Relaxed point defects in AgGe3Te4 (Pm)

Each is one defect in a periodic cell, named by the atoms that it adds and removes. Nearby atoms may have rearranged, and its site needn't be the most stable one. Unless it was free, the lattice is the bulk crystal's, which may come from another functional.

One Te vacancy (Ag6Ge18Te23), relaxed in r2SCAN+rVV10:
47
Lattice="7.1786 -8.252 0.0129 2.4446 8.252 -6.9428 11.9125 0 6.9686" pbc="T T T"
Ag 9.66 0.031 -6.868
Te 7.173 -0.007 -5.09
Te 7.178 4.147 -5.079
Te 3.635 6.235 -5.079
Te 10.692 2.113 -5.027
Ge 12.397 -0.452 -3.577
Ge 8.288 2.058 -3.605
Ge 8.427 -2.051 -3.542
Ge 4.819 -0.048 -3.435
Ge 4.774 4.029 -3.435
Ge 8.562 6.02 -3.443
Ge 11.718 1.671 -2.458
Te 5.975 -2.011 -1.653
Te 9.623 0.07 -1.66
Te 9.626 4.126 -1.656
Te 9.574 -4.109 -1.617
Te 13.202 -2.076 -1.614
Te 2.391 0.031 -1.648
Te 16.744 0.022 -1.58
Te 5.926 2.066 -1.627
Te 13.2 6.129 -1.538
Ge 3.609 -2.042 -0.198
Ge 10.799 -2.03 -0.225
Ge 10.77 6.16 -0.168
Ge 3.59 2.029 -0.119
Ge 17.977 2.08 -0.125
Ag 7.174 -4.068 0.035
Ag 7.312 0.054 -0.021
Ag 7.301 4.043 0.01
Ag 14.359 4.074 0.04
Ag 14.362 -0.027 0.056
Te 11.999 -4.061 1.815
Te 4.887 -0.013 1.771
Te 11.932 0.059 1.83
Te 15.414 2.088 1.801
Te 11.937 4.12 1.828
Te 15.521 -2.105 1.874
Te 8.377 -2.042 1.882
Te 8.264 2.046 1.953
Ge 13.123 -1.981 3.319
Ge 13.094 2.086 3.345
Ge 13.127 -6.162 3.398
Ge 16.758 -4.098 3.532
Ge 9.649 -3.911 3.496
Ge 9.545 0.075 3.532
Te 17.893 -6.177 5.393
Te 14.311 -4.115 5.357
